Relaxed structures from a DFT study of the midpoint of the slip by 1/6[11-2] on (111) in a random fcc Ag0.5Au0.5 alloy

They can include metastable forms and reference structures, such as a clean host or a free molecule. Learned potentials proposed many of the starting structures, and made any amorphous part.

The alloy (36 Ag and 36 Au atoms), relaxed in r2SCAN with the slip held at 50% of its length:
72
Lattice="8.725 -5.0374 0 0 10.0747 0 -0.7271 0.4198 14.322" pbc="T T T"
Au 6.545 -3.777 1.329
Au 2.181 -1.251 1.307
Ag 8.008 -1.255 1.326
Ag 0.715 1.271 1.324
Ag 3.635 1.26 1.329
Ag 6.54 1.257 1.335
Ag 5.08 3.775 1.34
Au 7.987 3.785 1.322
Ag 0.714 6.308 1.335
Au 3.622 6.292 1.343
Au 5.111 -1.269 1.355
Au 2.175 3.786 1.367
Au 5.095 -2.939 3.72
Ag 8.001 -2.93 3.719
Au 0.737 -0.411 3.718
Au 3.647 -0.404 3.71
Ag 6.556 -0.412 3.709
Au 2.169 2.112 3.705
Ag 5.083 2.101 3.713
Au 7.993 2.096 3.705
Ag 0.71 4.626 3.719
Ag 3.625 4.623 3.722
Au 6.546 4.615 3.715
Ag 2.176 7.144 3.712
Ag 8.005 -4.616 6.086
Au 3.649 -2.089 6.091
Ag 6.551 -2.088 6.089
Ag 2.19 0.422 6.078
Au 5.101 0.429 6.096
Ag 7.998 0.418 6.079
Ag 0.72 2.937 6.09
Au 3.614 2.948 6.094
Au 6.544 2.95 6.084
Au 2.162 5.456 6.092
Au 5.093 5.478 6.081
Ag 0.734 7.966 6.088
Au 2.202 -1.267 8.45
Au 0.713 1.257 8.437
Ag 6.545 -3.77 8.463
Ag 7.992 -1.268 8.462
Ag 5.1 -1.25 8.47
Ag 3.632 1.266 8.466
Au 6.541 1.255 8.457
Ag 2.175 3.763 8.474
Au 5.084 3.804 8.471
Au 8.006 3.78 8.453
Au 0.736 6.267 8.462
Ag 3.649 6.298 8.457
Ag 5.104 -2.942 10.839
Ag 7.992 -2.938 10.841
Au 3.645 -0.434 10.836
Ag 6.536 -0.43 10.834
Au 2.166 2.1 10.827
Ag 5.084 2.091 10.826
Au 7.995 2.093 10.823
Au 0.726 4.602 10.841
Ag 3.645 4.61 10.836
Ag 6.544 4.618 10.834
Au 2.216 7.112 10.846
Au 0.715 9.65 10.834
Ag 6.553 -2.12 13.216
Au 2.148 0.439 13.202
Au 5.073 0.389 13.226
Au 7.977 0.414 13.207
Au 3.655 2.935 13.212
Au 6.55 2.928 13.204
Ag 0.733 2.96 13.23
Ag 5.105 5.442 13.205
Au 2.19 5.459 13.233
Ag 7.996 5.455 13.205
Ag 0.722 7.971 13.2
Ag 3.639 7.968 13.219

The alloy (36 Ag and 36 Au atoms), relaxed in r2SCAN with the slip held at 50% of its length:
72
Lattice="8.725 -5.0374 0 0 10.0747 0 0 -0.8396 14.3238" pbc="T T T"
Au 7.276 -4.169 1.243
Au 2.892 -1.681 1.236
Ag 0 3.358 1.245
Au 8.709 3.366 1.249
Au 4.365 5.865 1.246
Au 5.802 -1.668 1.252
Ag 4.348 0.843 1.264
Ag 7.271 0.816 1.253
Ag 1.457 0.862 1.254
Ag 5.83 3.346 1.26
Au 2.917 3.373 1.25
Ag 1.447 5.87 1.256
Ag 8.721 -4.183 3.7
Au 4.367 -1.66 3.699
Ag 7.275 -1.664 3.688
Ag 5.815 0.849 3.695
Au 2.897 0.853 3.714
Ag 4.35 3.349 3.693
Ag 1.451 3.365 3.683
Au 7.273 3.352 3.705
Au 0.005 5.878 3.701
Ag 2.909 5.88 3.704
Au 5.818 5.869 3.688
Au 1.458 8.409 3.703
Ag 7.274 -3.347 6.067
Ag 2.916 -0.842 6.077
Au 5.827 -0.83 6.081
Ag 1.444 1.682 6.073
Au 4.344 1.689 6.089
Au 7.272 1.689 6.081
Ag 0.003 4.192 6.062
Au 2.892 4.195 6.081
Au 5.818 4.217 6.067
Ag 1.464 6.713 6.079
Au 4.376 6.726 6.076
Ag 0.005 9.241 6.075
Ag 8.719 -2.53 8.447
Au 1.441 -0.001 8.426
Au 7.27 -0.006 8.447
Au 1.461 5.009 8.446
Ag 4.376 5.04 8.444
Ag 7.271 5.046 8.448
Au 0.008 7.558 8.445
Au 2.929 7.55 8.445
Ag 5.828 -2.51 8.455
Ag 4.361 0.007 8.458
Ag 2.9 2.502 8.46
Au 5.812 2.545 8.464
Ag 8.716 -4.199 10.828
Au 4.374 -1.694 10.823
Ag 7.268 -1.689 10.816
Au 2.894 0.835 10.818
Ag 5.812 0.833 10.816
Au 8.723 0.835 10.82
Au 1.455 3.343 10.825
Ag 4.373 3.348 10.817
Ag 7.272 3.36 10.827
Au 2.937 5.856 10.83
Ag 5.83 5.872 10.823
Au 1.437 8.395 10.832
Ag 7.271 -3.363 13.197
Au 5.814 -0.862 13.199
Au 2.89 -0.836 13.197
Ag 1.461 1.688 13.202
Au 4.379 1.669 13.199
Au 7.268 1.667 13.195
Au -0.001 4.181 13.193
Au 2.924 4.205 13.199
Ag 5.826 4.184 13.187
Ag 8.713 4.206 13.205
Ag 1.438 6.718 13.204
Ag 4.36 6.707 13.197

The alloy (36 Ag and 36 Au atoms), relaxed in r2SCAN with the slip held at 50% of its length:
72
Lattice="8.725 -5.0374 0 0 10.0747 0 0.7271 0.4198 14.3247" pbc="T T T"
Au 5.816 -1.677 1.244
Ag 8.723 -1.676 1.233
Ag 4.368 0.839 1.235
Ag 7.273 0.832 1.237
Ag 1.445 0.852 1.215
Ag 5.823 3.357 1.248
Au 8.714 3.362 1.227
Ag 1.448 5.876 1.236
Au 4.354 5.875 1.244
Au 7.277 5.889 1.23
Au 2.886 8.402 1.205
Au 2.911 3.363 1.251
Ag 8.734 -3.347 3.621
Au 4.349 -0.833 3.6
Ag 7.264 -0.812 3.624
Au 2.89 1.685 3.593
Ag 5.798 1.682 3.636
Au 8.729 1.678 3.598
Ag 1.434 4.194 3.612
Ag 4.361 4.196 3.632
Au 7.29 4.205 3.607
Ag 2.907 6.713 3.619
Au 5.836 6.734 3.605
Au 1.472 9.239 3.623
Ag 3.66 0.43 6.045
Ag 2.18 2.925 6.048
Ag 0.725 5.46 6.043
Au 6.536 5.478 6.046
Au 5.097 -2.085 6.051
Ag 8.005 -2.09 6.059
Ag 0.733 0.42 6.058
Au 6.565 0.432 6.088
Au 5.079 2.949 6.088
Au 7.997 2.95 6.058
Au 3.595 5.441 6.065
Ag 2.189 7.977 6.07
Ag 7.995 -3.771 8.431
Au 3.654 -1.264 8.429
Ag 6.551 -1.253 8.441
Au 2.168 1.256 8.413
Au 8.005 1.257 8.449
Ag 0.723 3.768 8.433
Ag 3.626 3.759 8.449
Au 2.189 6.267 8.435
Ag 5.098 6.298 8.426
Au 0.733 8.818 8.431
Ag 5.09 1.267 8.452
Au 6.545 3.81 8.458
Ag 6.556 -2.944 10.809
Au 2.166 -0.421 10.818
Au 5.102 -0.435 10.811
Ag 7.993 -0.432 10.805
Ag 0.717 2.099 10.812
Au 3.62 2.097 10.806
Ag 6.538 2.092 10.812
Au 2.183 4.603 10.815
Ag 5.099 4.608 10.809
Ag 7.998 4.62 10.816
Au 0.728 7.132 10.808
Au 3.668 7.114 10.821
Ag 5.088 -2.107 13.188
Ag 7.999 -2.11 13.189
Ag 0.712 0.426 13.185
Au 3.621 0.43 13.176
Au 6.547 0.391 13.196
Ag 2.186 2.949 13.189
Au 5.105 2.931 13.193
Au 7.994 2.929 13.182
Au 0.725 5.44 13.181
Ag 6.549 5.448 13.178
Au 3.651 5.459 13.199
Ag 2.165 7.977 13.182

The alloy (36 Ag and 36 Au atoms), relaxed in r2SCAN with the slip held at 50% of its length:
72
Lattice="8.725 -5.0374 0 0 10.0747 0 -0.7271 0.4198 14.3236" pbc="T T T"
Au 7.278 -4.189 1.213
Au 2.89 -1.664 1.215
Au 5.82 -1.683 1.233
Ag 4.366 0.838 1.228
Ag 7.273 0.827 1.222
Ag 1.451 0.854 1.217
Ag 0.002 3.359 1.22
Au 2.906 3.361 1.237
Ag 5.821 3.356 1.222
Ag 1.445 5.879 1.227
Au 4.347 5.879 1.219
Au -0.011 8.402 1.225
Au 5.834 -3.361 3.582
Au 1.457 -0.828 3.625
Au 4.372 -0.827 3.603
Ag 7.278 -0.828 3.603
Ag 0.006 1.689 3.611
Au 2.896 1.692 3.595
Ag 5.808 1.683 3.599
Ag 1.436 4.203 3.597
Ag 4.355 4.199 3.581
Au 7.274 4.197 3.599
Au -0.002 6.712 3.592
Ag 2.901 6.728 3.599
Au 4.398 -2.524 5.966
Ag 7.281 -2.501 5.976
Ag 2.918 -0.012 5.98
Au 5.824 0.018 5.99
Ag 1.448 2.52 5.98
Au 4.324 2.533 5.98
Au 7.265 2.531 5.964
Au 2.896 5.04 5.957
Au 5.808 5.045 5.955
Ag 0.012 5.052 5.978
Ag 1.467 7.547 6.001
Ag -0.006 10.076 5.985
Au 2.192 -1.252 8.427
Ag 5.086 -1.259 8.416
Ag 8 -1.271 8.417
Au 6.56 1.249 8.425
Au 0.715 1.262 8.404
Ag 3.634 1.269 8.423
Ag 2.176 3.781 8.419
Au 5.088 3.795 8.432
Au 8.013 3.768 8.427
Au 0.743 6.276 8.441
Ag 3.63 6.305 8.403
Ag 6.539 6.289 8.414
Ag 5.103 -2.945 10.79
Ag 7.987 -2.939 10.798
Au 3.651 -0.434 10.795
Ag 6.54 -0.435 10.785
Au 2.169 2.101 10.787
Ag 5.085 2.086 10.791
Au 7.992 2.095 10.811
Au 0.729 4.602 10.806
Ag 3.648 4.607 10.79
Ag 6.543 4.617 10.8
Au 2.214 7.117 10.821
Au 0.707 9.659 10.823
Ag 7.983 -4.609 13.18
Ag 6.545 -2.108 13.174
Au 2.167 0.428 13.17
Au 5.091 0.391 13.181
Au 7.996 0.403 13.171
Ag 0.732 2.945 13.177
Au 3.651 2.928 13.175
Au 6.538 2.931 13.171
Au 2.196 5.455 13.185
Ag 5.094 5.45 13.159
Ag 0.714 7.979 13.183
Ag 3.635 7.972 13.176

The alloy (36 Ag and 36 Au atoms), relaxed in r2SCAN with the slip held at 50% of its length:
72
Lattice="8.725 -5.0374 0 0 10.0747 0 0 -0.8396 14.3214" pbc="T T T"
Au 7.275 -4.19 1.209
Au 2.892 -1.667 1.198
Au 5.818 -1.684 1.225
Ag 4.367 0.837 1.215
Ag 7.271 0.829 1.207
Ag 1.45 0.854 1.203
Ag 0.002 3.359 1.21
Au 2.91 3.362 1.228
Ag 5.821 3.356 1.213
Au 8.71 3.365 1.209
Ag 1.445 5.881 1.217
Au 4.353 5.879 1.214
Au 5.824 -3.357 3.59
Au 1.459 -0.83 3.596
Au 4.373 -0.826 3.59
Ag 7.277 -0.832 3.588
Ag 0.004 1.689 3.594
Au 2.9 1.696 3.575
Ag 5.812 1.682 3.59
Au 8.721 1.67 3.58
Ag 1.44 4.202 3.588
Ag 4.353 4.204 3.587
Au 7.271 4.197 3.593
Ag 2.903 6.726 3.588
Ag 2.92 0.006 5.944
Au 4.377 -2.511 5.968
Ag 7.277 -2.51 5.969
Ag 0.007 0.005 5.96
Au 5.826 0.009 5.978
Ag 8.724 -0.008 5.958
Ag 1.448 2.519 5.958
Au 4.339 2.533 5.965
Au 7.275 2.528 5.958
Au 2.89 5.038 5.961
Au 5.819 5.058 5.956
Ag 1.459 7.546 5.957
Ag 7.276 -4.197 8.342
Au 2.917 -1.68 8.313
Au 1.456 0.838 8.306
Au 7.27 0.829 8.342
Ag 4.361 0.861 8.344
Ag 0 3.337 8.348
Au 5.816 3.383 8.347
Au 1.46 5.844 8.332
Ag 4.363 5.88 8.342
Au 0.015 8.397 8.332
Ag 5.821 -1.672 8.353
Ag 2.897 3.351 8.35
Au 4.361 -1.694 10.771
Ag 7.269 -1.705 10.786
Ag 0.003 0.846 10.785
Ag 5.819 0.814 10.785
Au 8.724 0.836 10.773
Au 2.901 0.854 10.769
Ag 4.376 3.345 10.777
Au 1.454 3.351 10.801
Ag 7.277 3.363 10.776
Au 2.918 5.843 10.8
Ag 5.818 5.874 10.78
Au 1.447 8.407 10.793
Au 7.269 1.674 13.146
Ag 5.822 4.19 13.143
Ag 7.271 -3.373 13.165
Au 5.817 -0.874 13.168
Au 8.722 -0.856 13.165
Au 2.894 -0.829 13.156
Ag 1.462 1.686 13.17
Au 4.381 1.67 13.16
Au 2.925 4.197 13.185
Ag 8.711 4.208 13.16
Ag 1.438 6.723 13.164
Ag 4.355 6.712 13.157

The alloy (36 Ag and 36 Au atoms), relaxed in r2SCAN with the slip held at 50% of its length:
72
Lattice="8.725 -5.0374 0 0 10.0747 0 0.7271 0.4198 14.3238" pbc="T T T"
Au 5.818 -1.684 1.219
Ag 8.728 -1.682 1.187
Ag 4.365 0.838 1.219
Ag 7.277 0.83 1.208
Ag 1.449 0.853 1.178
Au 2.907 3.363 1.211
Ag 5.825 3.361 1.21
Au 8.712 3.361 1.192
Ag 1.441 5.879 1.195
Au 4.349 5.881 1.2
Au 7.277 5.886 1.187
Au 2.891 8.408 1.185
Ag 8.731 -3.349 3.577
Au 4.371 -0.828 3.584
Ag 7.28 -0.834 3.575
Au 2.898 1.696 3.565
Ag 5.811 1.681 3.581
Au 8.724 1.674 3.568
Ag 1.439 4.203 3.572
Ag 4.351 4.202 3.575
Au 7.274 4.201 3.577
Ag 2.9 6.724 3.575
Au 5.825 6.716 3.575
Au 1.458 9.248 3.58
Ag 2.917 0.005 5.939
Ag 8.726 -0.002 5.94
Ag 1.448 2.52 5.948
Au 7.269 2.53 5.943
Ag 8.728 5.04 5.947
Au 5.818 5.057 5.943
Ag 1.46 7.547 5.947
Ag 7.278 -2.511 5.95
Au 5.828 0.009 5.963
Au 4.342 2.53 5.958
Au 2.892 5.036 5.952
Au 4.38 7.563 5.953
Ag 5.826 -1.665 8.336
Ag 8.715 -1.687 8.32
Au 1.436 0.839 8.289
Ag 4.361 0.849 8.33
Au 7.272 0.838 8.324
Ag 2.907 3.342 8.34
Au 5.813 3.383 8.342
Au 8.728 3.357 8.306
Au 1.468 5.844 8.32
Ag 4.381 5.876 8.327
Ag 7.271 5.886 8.332
Au 2.924 8.384 8.298
Ag 8.713 -3.356 10.709
Au 4.349 -0.847 10.695
Ag 7.255 -0.835 10.711
Au 2.879 1.664 10.69
Ag 5.814 1.667 10.711
Au 8.742 1.672 10.688
Au 1.45 4.178 10.693
Ag 4.379 4.181 10.714
Ag 7.28 4.191 10.703
Au 2.956 6.698 10.708
Ag 5.835 6.728 10.703
Au 1.438 9.229 10.687
Ag 5.086 -2.089 13.143
Ag 7.985 -2.113 13.149
Ag 0.713 0.405 13.141
Au 3.637 0.435 13.141
Ag 2.194 2.941 13.137
Au 7.998 2.918 13.146
Au 0.718 5.43 13.143
Ag 6.541 5.451 13.13
Ag 2.171 7.98 13.14
Au 6.544 0.404 13.18
Au 5.114 2.938 13.165
Au 3.64 5.464 13.157
